Relaxed structures: F-43m CuI(111)B on I222 Ag2BaSnS4(100)

8 cells of CuI(111)B on 2 of Ag2BaSnS4(100), with [10-1] along [001]; the film is strained by −2.5% and −4.4% in the plane and +3.2% along its normal. The learned potential PET-MAD placed the film on the substrate, for up to three pairs of terminations. DFT then relaxed up to 6 Å on each side of the interface, with the rest of the substrate held and the rest of the film rigid, and the same atoms of each slab alone.

The interface (28 Ag, 14 Ba, 56 Cu, 56 I, 56 S and 14 Sn atoms), relaxed in r2SCAN+rVV10:
224
Lattice="0 8.0893 0 -14.3004 0 0 0 0 61.44" pbc="T T F"
S -9.349 1.542 6.732
S -2.199 1.542 6.732
S -12.104 6.558 6.726
S -4.954 6.558 6.726
Sn -10.726 0.003 7.915
Sn -3.576 0.003 7.915
Ag -7.352 1.439 8.224
Ag -0.202 1.439 8.224
Ag -14.095 6.648 8.226
Ag -6.945 6.648 8.226
Ba -10.728 4.049 8.285
Ba -3.578 4.049 8.285
S -12.233 1.328 9.349
S -5.083 1.328 9.349
S -9.223 6.768 9.351
S -2.073 6.768 9.351
S -8.611 2.674 10.242
S -1.461 2.674 10.242
S -12.846 5.421 10.246
S -5.696 5.421 10.246
Ag -10.786 1.654 11.486
Ag -3.636 1.654 11.486
Sn -7.152 4.045 11.54
Sn -0.001 4.045 11.54
Ag -10.67 6.452 11.484
Ag -3.519 6.452 11.484
Ba -7.151 0.001 11.644
Ba -0.001 0.001 11.644
S -12.909 2.666 12.945
S -5.759 2.666 12.945
S -8.541 5.423 12.945
S -1.391 5.423 12.945
S -9.334 1.379 13.587
S -2.184 1.379 13.587
S -12.116 6.71 13.587
S -4.966 6.71 13.587
Sn -10.725 0 14.977
Sn -3.575 0 14.977
Ag -7.15 2.521 14.977
Ag 0 2.521 14.977
Ba -10.725 4.045 14.977
Ba -3.575 4.045 14.977
Ag -7.15 5.568 14.977
Ag 0 5.568 14.977
S -12.116 1.379 16.368
S -4.966 1.379 16.368
S -9.334 6.71 16.368
S -2.184 6.71 16.368
S -8.541 2.666 17.009
S -1.391 2.666 17.009
S -12.909 5.423 17.009
S -5.759 5.423 17.009
Ba -7.15 0 18.4
Ba 0 0 18.4
Ag -10.725 1.523 18.4
Ag -3.575 1.523 18.4
Sn -7.15 4.045 18.4
Sn 0 4.045 18.4
Ag -10.725 6.566 18.4
Ag -3.575 6.566 18.4
S -12.909 2.666 19.79
S -5.759 2.666 19.79
S -8.541 5.423 19.79
S -1.391 5.423 19.79
S -9.334 1.379 20.432
S -2.184 1.379 20.432
S -12.116 6.71 20.432
S -4.966 6.71 20.432
Sn -10.725 0 21.823
Sn -3.575 0 21.823
Ag -7.15 2.521 21.823
Ag 0 2.521 21.823
Ba -10.725 4.045 21.823
Ba -3.575 4.045 21.823
Ag -7.15 5.568 21.823
Ag 0 5.568 21.823
S -12.116 1.379 23.213
S -4.966 1.379 23.213
S -9.334 6.71 23.213
S -2.184 6.71 23.213
S -8.541 2.666 23.855
S -1.391 2.666 23.855
S -12.909 5.423 23.855
S -5.759 5.423 23.855
Ba -0.009 8.088 25.113
Ba -7.134 8.086 25.156
Ag -10.676 1.806 25.304
Ag -3.552 1.892 25.279
Sn -14.298 4.042 25.261
Sn -7.144 4.039 25.259
Ag -3.617 6.178 25.303
Ag -10.753 6.293 25.279
S -12.817 2.702 26.575
S -5.689 2.692 26.598
S -8.594 5.416 26.569
S -1.488 5.357 26.599
S -9.205 1.384 27.427
S -2.145 1.379 27.398
S -12.168 6.712 27.391
S -5.065 6.633 27.461
Ag -14.231 1.433 28.471
Ag -0.091 6.636 28.469
Ag -6.998 1.41 28.606
Ba -10.647 4.09 28.633
Ag -7.295 6.622 28.616
Ba -3.63 3.979 28.771
Sn -10.659 8.053 28.793
Sn -3.62 8.088 28.791
S -12.182 1.53 29.85
S -2.066 6.632 29.961
S -5.022 1.405 30.074
S -9.284 6.624 30.087
Cu -1.709 7.567 31.898
Cu -12.244 1.244 31.984
I -3.848 3.597 32.935
I -7.454 1.545 32.99
I -0.361 1.479 33.033
I -10.999 3.565 33.07
I -0.238 5.499 33.084
I -7.428 5.553 33.07
I -10.956 7.521 33.303
I -3.946 7.628 33.323
Cu -5.154 1.704 34.117
Cu -8.584 3.529 34.138
Cu -1.596 3.574 34.128
Cu -12.247 5.509 34.224
Cu -5.117 5.467 34.166
Cu -8.464 7.617 34.16
Cu -12.046 1.56 34.335
Cu -1.535 7.415 34.294
I -5.102 1.535 36.703
I -8.678 3.539 36.708
I -1.525 3.533 36.69
I -5.098 5.553 36.733
I -8.664 7.587 36.727
I -12.258 1.524 36.807
I -12.252 5.554 36.765
I -1.513 7.581 36.793
Cu -9.892 1.517 37.731
Cu -2.742 1.517 37.731
Cu -13.467 3.539 37.731
Cu -6.317 3.539 37.731
Cu -9.892 5.562 37.731
Cu -2.742 5.562 37.731
Cu -13.467 7.584 37.731
Cu -6.317 7.584 37.731
I -9.869 1.518 40.297
I -2.719 1.518 40.297
I -13.444 3.54 40.297
I -6.294 3.54 40.297
I -9.869 5.562 40.297
I -2.719 5.562 40.297
I -13.444 7.585 40.297
I -6.294 7.585 40.297
Cu -7.509 1.517 41.297
Cu -0.359 1.517 41.297
Cu -11.084 3.539 41.297
Cu -3.934 3.539 41.297
Cu -7.509 5.562 41.297
Cu -0.359 5.562 41.297
Cu -11.084 7.584 41.297
Cu -3.934 7.584 41.297
I -7.486 1.518 43.862
I -0.336 1.518 43.862
I -11.061 3.54 43.862
I -3.911 3.54 43.862
I -7.486 5.562 43.862
I -0.336 5.562 43.862
I -11.061 7.585 43.862
I -3.911 7.585 43.862
Cu -12.276 1.517 44.863
Cu -5.125 1.517 44.863
Cu -8.7 3.539 44.863
Cu -1.55 3.539 44.863
Cu -12.276 5.562 44.863
Cu -5.125 5.562 44.863
Cu -8.7 7.584 44.863
Cu -1.55 7.584 44.863
I -12.253 1.518 47.428
I -5.103 1.518 47.428
I -8.678 3.54 47.428
I -1.527 3.54 47.428
I -12.253 5.562 47.428
I -5.103 5.562 47.428
I -8.678 7.585 47.428
I -1.527 7.585 47.428
Cu -9.892 1.517 48.429
Cu -2.742 1.517 48.429
Cu -13.467 3.539 48.429
Cu -6.317 3.539 48.429
Cu -9.892 5.562 48.429
Cu -2.742 5.562 48.429
Cu -13.467 7.584 48.429
Cu -6.317 7.584 48.429
I -2.776 1.526 50.945
I -9.926 5.571 50.945
I -9.904 1.526 50.993
I -13.463 3.497 50.986
I -6.324 3.589 50.988
I -2.754 5.57 50.993
I -6.313 7.542 50.986
I -13.474 7.634 50.988
Cu -7.462 1.508 52.084
Cu -0.312 5.553 52.084
Cu -0.531 1.526 52.187
Cu -3.932 3.481 52.167
Cu -11.071 3.61 52.171
Cu -7.681 5.571 52.187
Cu -11.082 7.525 52.167
Cu -3.921 7.655 52.171
Cu -5.245 1.56 53.722
Cu -12.395 5.605 53.722
Cu -1.773 3.434 53.788
Cu -8.938 3.723 53.816
Cu -8.924 7.479 53.788
Cu -1.787 7.767 53.816
I -7.697 1.557 54.614
I -0.547 5.601 54.614
I -0.331 1.554 54.69
I -11.308 3.492 54.671
I -4.145 3.668 54.665
I -7.481 5.598 54.69
I -4.158 7.536 54.671
I -11.295 7.712 54.665

The strained slab of F-43m CuI(111)B alone (56 Cu and 56 I atoms), relaxed in r2SCAN+rVV10:
112
Lattice="0 8.0893 0 -14.3004 0 0 0 0 35.84" pbc="T T F"
I -7.382 1.516 7.141
I -0.263 1.516 7.081
I -3.889 3.466 7.131
I -11.036 3.609 7.134
I -7.413 5.561 7.083
I -0.228 5.56 7.137
I -11.037 7.513 7.135
I -3.888 7.657 7.134
Cu -2.675 5.561 8.129
Cu -12.273 1.516 8.184
Cu -9.827 1.516 8.157
Cu -1.449 3.459 8.187
Cu -8.599 3.618 8.191
Cu -5.121 5.561 8.184
Cu -8.599 7.503 8.19
Cu -1.446 7.661 8.188
Cu -5.092 1.518 8.317
Cu -12.237 5.56 8.315
I -12.247 1.52 10.776
I -5.091 1.521 10.839
I -1.512 3.536 10.776
I -8.662 3.55 10.779
I -12.242 5.565 10.837
I -5.096 5.565 10.775
I -8.662 7.58 10.778
I -1.512 7.594 10.777
Cu -9.885 1.521 11.78
Cu -2.734 1.521 11.78
Cu -13.46 3.543 11.78
Cu -6.309 3.543 11.78
Cu -9.885 5.565 11.78
Cu -2.734 5.565 11.78
Cu -13.46 7.588 11.78
Cu -6.309 7.588 11.78
I -9.862 1.521 14.345
I -2.712 1.521 14.345
I -13.437 3.543 14.345
I -6.287 3.543 14.345
I -9.862 5.566 14.345
I -2.712 5.566 14.345
I -13.437 7.588 14.345
I -6.287 7.588 14.345
Cu -7.501 1.521 15.346
Cu -0.351 1.521 15.346
Cu -11.076 3.543 15.346
Cu -3.926 3.543 15.346
Cu -7.501 5.565 15.346
Cu -0.351 5.565 15.346
Cu -11.076 7.588 15.346
Cu -3.926 7.588 15.346
I -7.478 1.521 17.911
I -0.328 1.521 17.911
I -11.053 3.543 17.911
I -3.903 3.543 17.911
I -7.478 5.566 17.911
I -0.328 5.566 17.911
I -11.053 7.588 17.911
I -3.903 7.588 17.911
Cu -12.268 1.521 18.912
Cu -5.118 1.521 18.912
Cu -8.693 3.543 18.912
Cu -1.543 3.543 18.912
Cu -12.268 5.565 18.912
Cu -5.118 5.565 18.912
Cu -8.693 7.588 18.912
Cu -1.543 7.588 18.912
I -12.245 1.521 21.477
I -5.095 1.521 21.477
I -8.67 3.543 21.477
I -1.52 3.543 21.477
I -12.245 5.566 21.477
I -5.095 5.566 21.477
I -8.67 7.588 21.477
I -1.52 7.588 21.477
Cu -9.885 1.521 22.477
Cu -2.734 1.521 22.477
Cu -13.46 3.543 22.477
Cu -6.309 3.543 22.477
Cu -9.885 5.565 22.477
Cu -2.734 5.565 22.477
Cu -13.46 7.588 22.477
Cu -6.309 7.588 22.477
I -9.896 1.529 25.042
I -2.769 1.53 24.994
I -13.456 3.5 25.035
I -6.317 3.593 25.037
I -9.919 5.574 24.994
I -2.746 5.574 25.042
I -6.305 7.545 25.035
I -13.467 7.638 25.037
Cu -7.454 1.512 26.132
Cu -0.304 5.556 26.132
Cu -0.523 1.53 26.236
Cu -3.925 3.484 26.216
Cu -11.063 3.614 26.22
Cu -7.673 5.575 26.236
Cu -11.075 7.529 26.216
Cu -3.913 7.658 26.22
Cu -5.237 1.564 27.771
Cu -1.766 3.438 27.837
Cu -12.388 5.608 27.771
Cu -8.916 7.483 27.837
Cu -8.93 3.726 27.865
Cu -1.78 7.771 27.865
I -7.69 1.56 28.662
I -0.324 1.557 28.739
I -11.3 3.495 28.719
I -4.137 3.671 28.713
I -7.474 5.602 28.739
I -0.539 5.605 28.662
I -4.15 7.54 28.719
I -11.288 7.716 28.713

The interface (28 Ag, 14 Ba, 56 Cu, 56 I, 56 S and 14 Sn atoms), relaxed in r2SCAN+rVV10:
224
Lattice="0 8.0893 0 -14.3004 0 0 0 0 64.8" pbc="T T F"
S -9.349 1.542 6.863
S -2.199 1.542 6.863
S -12.104 6.558 6.857
S -4.954 6.558 6.857
Sn -10.726 0.003 8.046
Sn -3.576 0.003 8.046
Ag -7.352 1.439 8.355
Ag -0.202 1.439 8.355
Ba -10.728 4.049 8.416
Ba -3.578 4.049 8.416
Ag -14.095 6.648 8.357
Ag -6.945 6.648 8.357
S -12.233 1.328 9.48
S -5.083 1.328 9.48
S -9.223 6.768 9.482
S -2.073 6.768 9.482
S -8.611 2.674 10.373
S -1.461 2.674 10.373
S -12.846 5.421 10.377
S -5.696 5.421 10.377
Ag -10.786 1.654 11.617
Ag -3.636 1.654 11.617
Ag -10.67 6.452 11.615
Ag -3.519 6.452 11.615
Sn -7.152 4.045 11.671
Sn -0.001 4.045 11.671
Ba -7.151 0.001 11.775
Ba -0.001 0.001 11.775
S -12.909 2.666 13.076
S -5.759 2.666 13.076
S -8.541 5.423 13.076
S -1.391 5.423 13.076
S -9.334 1.379 13.718
S -2.184 1.379 13.718
S -12.116 6.71 13.718
S -4.966 6.71 13.718
Sn -10.725 0 15.108
Sn -3.575 0 15.108
Ag -7.15 2.521 15.108
Ag 0 2.521 15.108
Ba -10.725 4.045 15.108
Ba -3.575 4.045 15.108
Ag -7.15 5.568 15.108
Ag 0 5.568 15.108
S -12.116 1.379 16.499
S -4.966 1.379 16.499
S -9.334 6.71 16.499
S -2.184 6.71 16.499
S -8.541 2.666 17.14
S -1.391 2.666 17.14
S -12.909 5.423 17.14
S -5.759 5.423 17.14
Ba -7.15 0 18.531
Ba 0 0 18.531
Ag -10.725 1.523 18.531
Ag -3.575 1.523 18.531
Sn -7.15 4.045 18.531
Sn 0 4.045 18.531
Ag -10.725 6.566 18.531
Ag -3.575 6.566 18.531
S -12.909 2.666 19.921
S -5.759 2.666 19.921
S -8.541 5.423 19.921
S -1.391 5.423 19.921
S -9.334 1.379 20.563
S -2.184 1.379 20.563
S -12.116 6.71 20.563
S -4.966 6.71 20.563
Sn -10.725 0 21.953
Sn -3.575 0 21.953
Ag -7.15 2.521 21.953
Ag 0 2.521 21.953
Ba -10.725 4.045 21.953
Ba -3.575 4.045 21.953
Ag -7.15 5.568 21.953
Ag 0 5.568 21.953
S -12.116 1.379 23.344
S -4.966 1.379 23.344
S -9.334 6.71 23.344
S -2.184 6.71 23.344
S -8.541 2.666 23.985
S -1.391 2.666 23.985
S -12.909 5.423 23.985
S -5.759 5.423 23.985
Ba -7.147 0 25.27
Ba -0.005 8.088 25.262
Ag -10.658 1.799 25.439
Ag -3.547 1.88 25.426
Sn -7.151 4.044 25.385
Sn -0.002 4.046 25.379
Ag -3.629 6.227 25.436
Ag -10.767 6.256 25.427
S -12.834 2.672 26.673
S -5.698 2.698 26.721
S -8.611 5.399 26.701
S -1.467 5.404 26.699
S -9.208 1.285 27.591
S -2.084 1.421 27.55
S -12.232 6.672 27.559
S -5.098 6.778 27.573
Ag -14.149 1.443 28.667
Ag -6.981 1.436 28.74
Ba -10.724 3.978 28.674
Ba -3.588 4.107 28.742
Ag -7.319 6.634 28.728
Ag -0.173 6.674 28.689
Sn -3.589 0.07 28.937
Sn -10.729 8.006 28.966
S -12.155 1.439 30.118
S -2.189 6.661 30.131
S -4.96 1.572 30.18
S -9.34 6.478 30.168
I -7.195 3.243 32.685
I -6.288 7.335 32.748
I -13.549 3.34 32.799
I -14.163 7.201 32.781
I -3.077 4.379 32.866
I -10.107 0.629 33
Cu -7.723 1.026 33.919
Cu -0.803 5.096 33.899
Cu -14.126 1.258 34.113
Cu -11.714 2.189 34.12
Cu -5.148 3.557 34.132
Cu -7.029 5.349 34.111
Cu -4.533 6.074 34.069
Cu -12.122 7.703 34.147
I -7.882 1.01 36.481
I -0.789 1.073 36.481
I -11.434 3.022 36.526
I -4.414 2.968 36.517
I -7.93 5.118 36.488
I -0.777 5.053 36.464
I -11.541 7.028 36.547
I -4.264 7.027 36.458
Cu -5.56 0.895 37.502
Cu -12.722 1.016 37.479
Cu -9.056 3.029 37.488
Cu -2.029 3.086 37.486
Cu -12.756 4.986 37.497
Cu -5.559 5.059 37.485
Cu -9.161 7.14 37.488
Cu -1.914 7.082 37.495
I -12.721 1.006 40.05
I -5.571 1.006 40.05
I -9.146 3.028 40.05
I -1.995 3.028 40.05
I -12.721 5.05 40.05
I -5.571 5.05 40.05
I -9.146 7.073 40.05
I -1.995 7.073 40.05
Cu -10.36 1.005 41.05
Cu -3.21 1.005 41.05
Cu -13.935 3.028 41.05
Cu -6.785 3.028 41.05
Cu -10.36 5.05 41.05
Cu -3.21 5.05 41.05
Cu -13.935 7.072 41.05
Cu -6.785 7.072 41.05
I -10.337 1.006 43.615
I -3.187 1.006 43.615
I -13.912 3.028 43.615
I -6.762 3.028 43.615
I -10.337 5.05 43.615
I -3.187 5.05 43.615
I -13.912 7.073 43.615
I -6.762 7.073 43.615
Cu -7.977 1.005 44.616
Cu -0.827 1.005 44.616
Cu -11.552 3.028 44.616
Cu -4.402 3.028 44.616
Cu -7.977 5.05 44.616
Cu -0.827 5.05 44.616
Cu -11.552 7.072 44.616
Cu -4.402 7.072 44.616
I -7.954 1.006 47.181
I -0.804 1.006 47.181
I -11.529 3.028 47.181
I -4.379 3.028 47.181
I -7.954 5.05 47.181
I -0.804 5.05 47.181
I -11.529 7.073 47.181
I -4.379 7.073 47.181
Cu -12.743 1.005 48.182
Cu -5.593 1.005 48.182
Cu -9.168 3.028 48.182
Cu -2.018 3.028 48.182
Cu -12.743 5.05 48.182
Cu -5.593 5.05 48.182
Cu -9.168 7.072 48.182
Cu -2.018 7.072 48.182
I -12.721 1.006 50.747
I -5.571 1.006 50.747
I -9.146 3.028 50.747
I -1.995 3.028 50.747
I -12.721 5.05 50.747
I -5.571 5.05 50.747
I -9.146 7.073 50.747
I -1.995 7.073 50.747
Cu -10.334 0.941 51.934
Cu -3.194 1.069 51.949
Cu -6.776 3.023 51.901
Cu -3.183 4.986 51.934
Cu -10.344 5.113 51.949
Cu -13.926 7.068 51.901
Cu -14.015 3.021 51.962
Cu -6.865 7.066 51.962
Cu -8.051 0.972 53.344
Cu -4.499 3.015 53.328
Cu -0.901 5.017 53.344
Cu -11.649 7.06 53.328
Cu -0.891 1.045 53.359
Cu -8.041 5.089 53.359
I -10.411 0.979 54.445
I -6.861 3.033 54.428
I -3.261 5.023 54.445
I -14.011 7.077 54.428
I -3.25 1.049 54.471
I -13.969 3.04 54.482
I -10.4 5.094 54.471
I -6.818 7.085 54.482
Cu -11.579 3.035 55.524
Cu -4.429 7.08 55.524
I -11.32 2.99 57.949
I -4.169 7.035 57.949

The strained slab of F-43m CuI(111)B alone (56 Cu and 56 I atoms), relaxed in r2SCAN+rVV10:
112
Lattice="0 8.0893 0 -14.3004 0 0 0 0 38.4" pbc="T T F"
I -10.217 1.389 6.643
I -6.407 2.774 6.613
I -14.243 2.87 6.616
I -3.061 5.42 6.645
I -13.542 6.794 6.613
I -7.075 6.937 6.622
Cu -7.914 1.012 7.734
Cu -0.757 5.042 7.732
Cu -12.157 2.389 7.947
Cu -4.991 6.442 7.947
Cu -14.167 0.73 7.974
Cu -4.572 3.886 7.96
Cu -7.014 4.798 7.984
Cu -11.715 7.929 7.953
I -7.917 1.004 10.302
I -11.533 3.063 10.342
I -0.765 5.043 10.303
I -4.378 7.109 10.344
I -0.779 0.945 10.353
I -4.292 3.035 10.353
I -7.935 4.998 10.356
I -11.443 7.081 10.352
Cu -12.705 1.002 11.323
Cu -5.593 1.047 11.329
Cu -9.162 2.965 11.329
Cu -1.919 3.029 11.332
Cu -5.558 5.046 11.319
Cu -12.742 5.093 11.329
Cu -2.008 7.007 11.33
Cu -9.078 7.083 11.331
I -12.722 1.005 13.888
I -5.572 1.005 13.888
I -9.147 3.027 13.888
I -1.997 3.027 13.888
I -12.722 5.05 13.888
I -5.572 5.05 13.888
I -9.147 7.072 13.888
I -1.997 7.072 13.888
Cu -10.362 1.005 14.889
Cu -3.212 1.005 14.889
Cu -13.937 3.027 14.889
Cu -6.787 3.027 14.889
Cu -10.362 5.049 14.889
Cu -3.212 5.049 14.889
Cu -13.937 7.072 14.889
Cu -6.787 7.072 14.889
I -10.339 1.005 17.454
I -3.189 1.005 17.454
I -13.914 3.027 17.454
I -6.764 3.027 17.454
I -10.339 5.05 17.454
I -3.189 5.05 17.454
I -13.914 7.072 17.454
I -6.764 7.072 17.454
Cu -7.978 1.005 18.454
Cu -0.828 1.005 18.454
Cu -11.553 3.027 18.454
Cu -4.403 3.027 18.454
Cu -7.978 5.049 18.454
Cu -0.828 5.049 18.454
Cu -11.553 7.072 18.454
Cu -4.403 7.072 18.454
I -7.956 1.005 21.019
I -0.805 1.005 21.019
I -11.531 3.027 21.019
I -4.38 3.027 21.019
I -7.956 5.05 21.019
I -0.805 5.05 21.019
I -11.531 7.072 21.019
I -4.38 7.072 21.019
Cu -12.745 1.005 22.02
Cu -5.595 1.005 22.02
Cu -9.17 3.027 22.02
Cu -2.02 3.027 22.02
Cu -12.745 5.049 22.02
Cu -5.595 5.049 22.02
Cu -9.17 7.072 22.02
Cu -2.02 7.072 22.02
I -12.722 1.005 24.585
I -5.572 1.005 24.585
I -9.147 3.027 24.585
I -1.997 3.027 24.585
I -12.722 5.05 24.585
I -5.572 5.05 24.585
I -9.147 7.072 24.585
I -1.997 7.072 24.585
Cu -6.777 3.023 25.739
Cu -13.928 7.068 25.739
Cu -10.335 0.941 25.772
Cu -3.195 1.068 25.787
Cu -14.017 3.021 25.8
Cu -3.185 4.985 25.772
Cu -10.345 5.113 25.787
Cu -6.867 7.065 25.8
Cu -8.053 0.972 27.182
Cu -0.892 1.044 27.197
Cu -4.5 3.015 27.166
Cu -0.903 5.016 27.182
Cu -8.043 5.089 27.197
Cu -11.651 7.06 27.166
I -10.413 0.978 28.283
I -3.252 1.049 28.31
I -13.97 3.04 28.321
I -6.863 3.032 28.267
I -3.263 5.023 28.283
I -10.402 5.093 28.31
I -14.013 7.077 28.267
I -6.82 7.084 28.321
Cu -11.581 3.034 29.362
Cu -4.43 7.079 29.362
I -11.321 2.989 31.787
I -4.171 7.034 31.787
